Relaxed surfaces of YAu2Si2 (I4/mmm)

Miller indices refer to the conventional cell with roughly a = 4.2 Å, c = 10.1 Å. A slab's termination, or an adsorbate's site, needn't be the most stable one. Unless it was free, the lattice is the bulk crystal's, which may come from another functional.

A (103) slab (12 Au, 12 Si and 6 Y atoms), relaxed in LDA:
30
Lattice="4.184 0 0 -2.092 8.0409 0 0 0 29.6858" pbc="T T F"
Au 0 0.032 7.906
Si 0 6.97 7.908
Au 2.092 1.774 7.982
Si 0 2.82 8.327
Y 2.092 4.958 8.529
Au 0 6.449 10.35
Si 0 3.805 10.453
Y 2.092 1.494 10.917
Si 2.092 7.29 11.238
Au 2.092 4.753 11.583
Au 0 3.064 12.856
Si 0 0.55 13.119
Y 0 6.293 13.559
Si 2.092 3.942 13.95
Au 2.092 1.418 14.129
Au 2.092 7.886 15.556
Si 2.092 5.362 15.736
Y 0 3.011 16.127
Si 2.092 0.713 16.566
Au 0 6.24 16.83
Au 2.092 4.551 18.102
Si 2.092 2.014 18.447
Y 2.092 7.81 18.769
Si 0 5.499 19.233
Au 0 2.855 19.336
Y 2.092 4.346 21.157
Si 0 6.484 21.359
Au 2.092 7.53 21.704
Au 2.092 1.231 21.78
Si 0 2.334 21.778

A (112) slab (12 Au, 12 Si and 6 Y atoms), relaxed in LDA:
30
Lattice="5.8327 0 0 0 5.9171 0 0 0 29.2" pbc="T T F"
Si 3.313 0 7.617
Au 1.517 1.524 8.226
Au 1.517 4.393 8.226
Y 4.337 2.959 8.409
Si 5.371 0 8.601
Si 1.835 2.959 10.203
Y 2.859 0 10.827
Au 5.77 1.439 10.758
Au 5.77 4.478 10.758
Si 3.819 2.959 11.336
Si 0.359 0 12.748
Au 4.273 1.492 13.34
Y 1.336 2.959 13.323
Au 4.273 4.425 13.34
Si 2.325 0 13.875
Si 4.669 2.959 15.325
Y 5.658 0 15.877
Au 2.721 1.467 15.86
Au 2.721 4.45 15.86
Si 0.802 2.959 16.452
Si 3.175 0 17.863
Au 1.224 1.52 18.442
Y 4.134 2.959 18.373
Au 1.224 4.397 18.442
Si 5.158 0 18.997
Si 1.623 2.959 20.599
Y 2.656 0 20.791
Au 5.477 1.434 20.974
Au 5.477 4.483 20.974
Si 3.681 2.959 21.583

A (213) slab (28 Au, 28 Si and 14 Y atoms), relaxed in LDA:
70
Lattice="9.3557 0 0 -1.8711 11.5144 0 0 0 26.7361" pbc="T T F"
Si 2.926 1.433 7.808
Si 1.993 7.21 7.926
Y -1.625 11.468 8.055
Au 1.091 2.883 8.428
Au 0.157 8.736 8.351
Au 3.8 3.505 8.877
Au 2.895 9.261 8.858
Si 1.084 10.987 9.004
Si 1.931 5.23 9.053
Si 8.242 2.337 9.275
Si 7.372 8.242 9.304
Y 5.556 0.918 9.431
Y 4.606 6.707 9.448
Au 5.534 9.848 9.37
Au 6.464 4.01 9.579
Au -0.12 4.459 10.414
Si 7.434 6.184 10.411
Si 8.371 0.378 10.585
Au -0.948 10.152 10.638
Y 0.985 7.549 11.043
Y 1.926 1.797 11.05
Si 4.695 3.311 11.184
Si 3.803 9.069 11.168
Au 2.837 4.944 11.397
Au 1.868 10.649 11.386
Au 5.653 5.463 12.102
Au 4.684 11.172 12.144
Si 4.659 1.326 12.292
Si 3.737 7.109 12.335
Y 7.463 2.755 12.52
Y 6.541 8.528 12.54
Si 0.901 4.23 12.735
Au 8.391 5.914 12.81
Au -0.02 0.158 12.89
Si 0.009 9.905 12.878
Au 2.827 0.471 13.847
Si 0.927 2.237 13.858
Au 1.9 6.228 13.926
Si 0.034 7.913 14.001
Y 3.751 3.614 14.196
Y 2.828 9.388 14.216
Si 6.555 5.034 14.401
Si 5.633 10.816 14.444
Au 5.608 0.97 14.592
Au 4.638 6.68 14.634
Au 7.454 7.198 15.339
Au 8.423 1.494 15.35
Si 6.488 3.074 15.568
Si 5.597 8.831 15.552
Y -0.049 4.593 15.693
Y -0.99 10.346 15.686
Au 1.884 1.99 16.098
Si 3.791 0.25 16.151
Si 2.857 5.959 16.325
Au 1.056 7.683 16.322
Au 3.828 8.133 17.157
Y 5.686 5.436 17.288
Y 4.735 11.225 17.305
Au 4.758 2.295 17.366
Si 2.919 3.901 17.433
Si 2.049 9.806 17.461
Si -0.148 1.155 17.732
Si -0.995 6.913 17.683
Au 7.396 2.882 17.878
Au 6.491 8.638 17.86
Au -0.155 9.26 18.308
Au 0.778 3.407 18.385
Y 2.561 0.675 18.681
Si 8.298 4.933 18.81
Si 7.365 10.709 18.928

A (213) slab (14 Au, 14 Si and 7 Y atoms), relaxed in LDA with the first 13 atoms held:
35
Lattice="5.8327 0 0 1.5007 9.2346 0 0 0 26.4726" pbc="T T F"
Si 3.354 5.142 11.181
Au 1.416 3.561 11.326
Au 1.416 6.405 12.143
Si 5.31 4.824 12.288
Y 4.332 7.827 12.551
Si 1.853 1.595 12.815
Au 5.748 0.014 12.96
Au 5.748 2.857 13.776
Si 3.81 1.277 13.921
Y 2.831 4.279 14.185
Si 1.853 7.282 14.448
Au 5.748 5.701 14.593
Au 5.748 8.544 15.41
Si 4.866 3.014 7.807
Y 5.866 0.228 8.051
Au 3.037 1.46 8.3
Si 1.024 2.802 8.942
Au 3.076 4.314 8.851
Si 4.786 8.502 9.282
Y 5.8 5.628 9.43
Au 2.795 7.025 9.442
Au 1.515 0.611 10.599
Si 6.753 8.338 10.608
Y 4.365 2.138 11.011
Si 3.82 6.96 15.558
Y 1.286 0.706 15.72
Si 6.173 3.758 16.209
Au 4.255 2.179 16.271
Au 4.181 5.043 17.114
Y 1.338 6.443 17.304
Si 2.332 3.485 17.363
Si 4.712 0.089 17.748
Au 4.264 7.717 17.895
Au 2.505 1.27 18.319
Si 2.327 8.861 18.853

A (101) slab (16 Au, 16 Si and 8 Y atoms), relaxed in LDA:
40
Lattice="4.184 0 0 0 10.8893 0 0 0 30.7513" pbc="T T F"
Y 0 0.216 8.059
Au 2.092 2.329 8.624
Si 2.092 9.182 8.732
Si 0 3.465 8.915
Au 0 8.033 8.907
Si 0 5.593 9.849
Si 2.092 0.251 10.066
Au 2.092 6.824 10.293
Au 0 1.641 10.711
Y 2.092 3.825 11.57
Y 0 9.297 11.588
Au 0 6.13 12.343
Au 2.092 0.691 12.523
Si 2.092 7.418 12.839
Si 0 2.011 13.111
Si 0 4.136 13.893
Si 2.092 9.476 13.873
Au 2.092 5.435 14.395
Au 0 10.798 14.429
Y 0 7.648 15.302
Y 2.092 2.256 15.45
Au 2.092 9.994 16.322
Au 0 4.468 16.356
Si 0 0.427 16.878
Si 2.092 5.768 16.858
Si 2.092 7.892 17.641
Si 0 2.486 17.912
Au 0 9.212 18.228
Au 2.092 3.774 18.409
Y 2.092 0.607 19.163
Y 0 6.078 19.182
Au 2.092 8.262 20.041
Au 0 3.079 20.458
Si 0 9.653 20.686
Si 2.092 4.31 20.902
Au 2.092 1.87 21.844
Si 2.092 6.438 21.836
Si 0 0.721 22.019
Au 0 7.575 22.128
Y 2.092 9.688 22.692

A (314) slab (18 Au, 18 Si and 9 Y atoms), relaxed in LDA:
45
Lattice="5.8327 0 0 -2.8314 12.8861 0 0 0 25.837" pbc="T T F"
Si 4.859 3.217 7.704
Au 3.192 1.507 8.017
Y 1.52 9.292 8.612
Si 0.541 12.061 8.594
Si 0.954 2.598 8.769
Au 2.912 4.181 8.821
Au -1.296 10.516 9.031
Y -0.048 5.371 9.581
Au 2.768 6.784 9.718
Si -1.06 8.228 9.738
Au 1.398 0.365 9.852
Si 2.461 11.689 9.878
Y 4.382 1.744 10.7
Si 0.886 7.875 11.04
Au 1.464 3.06 11.221
Si 3.343 4.726 11.209
Au 2.982 9.404 11.217
Y 0.019 10.885 11.79
Si 1.873 0.904 12.334
Si -0.543 4.191 12.292
Au 2.913 12.246 12.278
Au 1.48 5.805 12.388
Y -1.501 7.142 12.919
Au 1.351 8.479 13.449
Si 3.789 0.494 13.503
Si 3.375 10.093 13.545
Au -0.082 2.038 13.559
Y 2.813 3.4 14.047
Au -0.15 4.88 14.62
Si -0.511 9.558 14.628
Au 1.368 11.225 14.616
Si 1.946 6.409 14.797
Y -1.551 12.54 15.137
Au 4.264 1.033 15.985
Si 0.37 2.596 15.959
Si 3.891 6.056 16.099
Au 0.064 7.5 16.119
Y 2.879 8.913 16.256
Au 4.127 3.768 16.806
Au -0.081 10.103 17.016
Si 1.877 11.687 17.068
Si 2.291 2.223 17.243
Y 1.311 4.993 17.225
Au -0.361 12.778 17.821
Si -2.028 11.067 18.133

A (301) slab (32 Au, 32 Si and 16 Y atoms), relaxed in LDA:
80
Lattice="4.184 0 0 0 30.4491 0 0 0 26.3515" pbc="T T F"
Y 0 0.148 8.028
Si 0 3.787 8.021
Au 2.092 2.524 8.061
Si 2.092 19.295 8.206
Si 0 6.122 8.338
Au 0 18.141 8.345
Si 2.092 21.595 8.392
Au 2.092 7.326 8.672
Au 0 22.748 8.705
Au 0 27.614 9.177
Si 2.092 28.922 9.225
Y 0 9.853 9.319
Si 0 13.609 9.312
Y 2.092 25.164 9.284
Au 2.092 12.403 9.383
Si 0 15.899 9.747
Si 2.092 0.772 9.861
Au 2.092 17.196 9.937
Au 0 2.36 10.145
Y 2.092 4.675 10.523
Y 0 20.004 10.571
Au 0 7.022 10.758
Si 2.092 8.468 10.888
Au 2.092 22.392 10.859
Si 0 23.807 10.925
Si 2.092 10.747 11.206
Si 0 26.085 11.178
Au 2.092 27.553 11.359
Au 0 12.227 11.472
Y 2.092 14.647 11.833
Y 0 29.876 11.756
Au 0 17.108 12.023
Au 2.092 1.867 12.116
Si 2.092 18.438 12.317
Si 0 3.294 12.389
Si 0 5.53 12.705
Si 2.092 20.701 12.667
Au 2.092 6.955 12.884
Au 0 22.234 12.881
Y 0 9.318 13.16
Y 2.092 24.673 13.191
Au 2.092 11.757 13.471
Au 0 27.036 13.467
Si 2.092 28.46 13.647
Si 0 13.29 13.685
Si 2.092 0.247 13.963
Si 0 15.553 14.035
Au 0 1.675 14.235
Au 2.092 16.882 14.328
Y 0 19.344 14.519
Y 2.092 4.115 14.596
Au 2.092 21.764 14.88
Au 0 6.438 14.992
Si 0 23.244 15.145
Si 2.092 7.906 15.174
Si 2.092 10.183 15.427
Au 0 11.599 15.492
Si 0 25.522 15.464
Au 2.092 26.969 15.594
Y 2.092 13.987 15.781
Y 0 29.315 15.829
Au 2.092 1.182 16.206
Au 0 16.795 16.414
Si 0 2.77 16.49
Si 2.092 18.092 16.604
Si 2.092 20.381 17.039
Au 0 21.588 16.969
Y 2.092 24.138 17.033
Si 0 5.069 17.127
Y 0 8.827 17.067
Au 2.092 6.377 17.174
Au 2.092 11.243 17.647
Au 0 26.665 17.68
Si 0 12.396 17.959
Au 2.092 15.85 18.006
Si 2.092 27.869 18.014
Si 0 14.695 18.145
Au 0 1.018 18.291
Y 2.092 3.394 18.323
Si 2.092 30.203 18.331

A (323) slab (40 Au, 40 Si and 20 Y atoms), relaxed in LDA:
100
Lattice="10.2002 0 0 4.8572 15.7348 0 0 0 26.2655" pbc="T T F"
Si 8.062 15.405 7.774
Si 10.792 7.353 7.902
Y 0.213 0.037 7.992
Au 8.014 11.372 7.97
Au 10.276 3.192 8.136
Si 9.655 5.484 8.542
Au 10.084 9.574 8.529
Si 7.046 13.505 8.519
Au 2.546 1.863 8.595
Si 5.545 4.818 8.831
Si 13.037 12.774 8.886
Y 10.092 13.173 8.929
Au 5.161 0.539 8.964
Y 2.486 5.135 8.97
Au 12.689 8.407 8.975
Au 12.546 15.18 9.293
Au 4.886 7.069 9.485
Si 12.059 10.793 9.506
Si 4.557 2.915 9.571
Au 7.591 5.647 9.807
Au 4.971 13.357 9.822
Y 7.639 2.504 9.929
Si 8.063 9.885 9.92
Y 4.896 10.303 9.986
Si 10.763 1.995 10.164
Si 6.949 7.974 10.566
Si 9.653 0.053 10.73
Au 10.168 4.386 10.83
Au 7.484 12.22 10.76
Y 10.075 7.566 10.979
Y 7.452 15.452 11.01
Si 3.031 7.252 11.126
Si 10.616 15.095 11.096
Au 10.049 10.878 11.171
Au 2.554 3.002 11.283
Au 5.088 1.683 11.745
Au 12.553 9.571 11.734
Si 1.967 5.402 11.909
Si 9.499 13.257 11.862
Y 5.054 4.935 12.037
Y 12.582 12.822 12.004
Si 8.139 4.551 12.172
Si 5.46 12.406 12.153
Au 7.691 0.303 12.289
Au 5.049 8.201 12.264
Au 7.575 6.873 12.753
Si 7.101 2.665 12.949
Si 4.359 10.556 12.914
Au 4.911 14.71 12.859
Y 7.544 10.097 13.09
Y 10.185 2.22 13.175
Si 10.628 9.653 13.317
Si 3.17 1.761 13.351
Au 7.475 13.342 13.407
Au 10.154 5.445 13.512
Au 2.48 4.116 14.001
Au 10.038 12.014 13.976
Si 9.59 7.766 14.094
Si 6.926 15.647 14.113
Y 2.475 7.382 14.229
Y 10.004 15.23 14.261
Si 5.561 6.916 14.357
Si 13.087 14.795 14.404
Au 5.176 2.747 14.531
Au 12.641 10.634 14.521
Au 4.975 9.316 14.983
Au 7.68 1.439 15.094
Si 4.497 5.065 15.14
Si 11.97 12.958 15.17
Y 7.654 4.751 15.286
Y 4.934 12.601 15.255
Au 7.56 7.932 15.436
Au 0.045 0.098 15.506
Si 8.076 12.265 15.535
Si 10.78 4.344 15.7
Si 6.966 10.323 16.101
Y 2.633 2.015 16.28
Si 9.665 2.433 16.346
Y 10.09 9.814 16.337
Au 7.414 14.696 16.443
Au 10.138 6.671 16.459
Si 2.972 9.403 16.695
Si 5.67 1.524 16.76
Au 2.642 5.249 16.781
Au 10.04 12.872 16.972
Au 5.04 3.91 17.291
Y 5.043 7.183 17.296
Au 12.568 11.778 17.301
Y 12.494 14.88 17.337
Si 12.184 7.499 17.434
Si 9.549 15.279 17.379
Au 7.645 2.744 17.737
Si 8.074 6.833 17.724
Au 4.983 10.455 17.671
Si 5.34 14.547 17.747
Au 7.453 9.126 18.129
Au 9.715 0.945 18.296
Y 7.316 12.281 18.273
Si 6.937 4.965 18.363
Si 4.324 12.647 18.491

A (101) slab (8 Au, 8 Si and 4 Y atoms), relaxed in LDA with the first 8 atoms held:
20
Lattice="4.184 0 0 -2.092 5.4447 0 0 0 29.7856" pbc="T T F"
Si 0 1.985 12.042
Si 0 4.081 12.915
Au 2.092 5.354 13.444
Y 2.092 2.229 14.41
Au 0 4.55 15.376
Si 0 0.378 15.905
Si 0 2.473 16.777
Au 2.092 3.746 17.307
Au 2.092 2.509 7.995
Si 0 3.598 7.977
Si 2.092 0.164 9.052
Au 0 1.402 9.497
Y 2.092 3.833 10.669
Au 2.092 0.742 11.516
Y 2.092 0.599 18.258
Au 0 2.751 19.209
Si 2.092 4.264 19.766
Si 0 0.91 20.931
Au 2.092 2.185 21.276
Y 0 4.443 21.727

A (314) slab (18 Au, 18 Si and 9 Y atoms), relaxed in LDA with the first 20 atoms held:
45
Lattice="5.8327 0 0 -2.8314 12.8861 0 0 0 26.4224" pbc="T T F"
Y 4.332 1.708 11.162
Au 1.416 3.067 11.748
Si 0.978 7.923 11.691
Au 2.916 9.51 11.748
Si 3.354 4.653 11.804
Y 0 10.868 12.333
Si -0.522 4.197 12.862
Au 1.416 5.784 12.919
Au 2.916 12.227 12.919
Si 1.853 0.927 12.975
Y -1.501 7.142 13.504
Si 3.81 0.471 14.033
Au -0.085 2.058 14.089
Au 1.416 8.501 14.089
Si 3.354 10.087 14.146
Y 2.831 3.416 14.675
Si -0.522 9.631 15.203
Au -0.085 4.775 15.26
Si 1.853 6.361 15.317
Au 1.416 11.218 15.26
Y 0.054 0.201 8.083
Si 4.864 3 8.179
Au 3.015 1.406 8.398
Si 0.468 12 9.115
Y 1.501 9.261 9.156
Si 1.038 2.664 9.263
Au -1.475 10.503 9.33
Au 3.082 4.171 9.371
Y -0.036 5.407 10.148
Au 2.84 6.767 10.339
Si -1.023 8.325 10.434
Si 2.41 11.704 10.501
Au 1.563 0.299 10.646
Y -1.526 12.54 15.734
Au -0.121 7.506 16.445
Au 4.284 0.992 16.513
Si 0.371 2.6 16.523
Si 3.816 5.981 16.495
Y 2.834 8.868 16.856
Au 4.027 3.721 17.294
Au -0.084 10.039 17.615
Si 2.273 2.148 17.75
Si 1.865 11.645 17.695
Au -0.332 12.739 18.42
Si -2.01 11.045 18.724
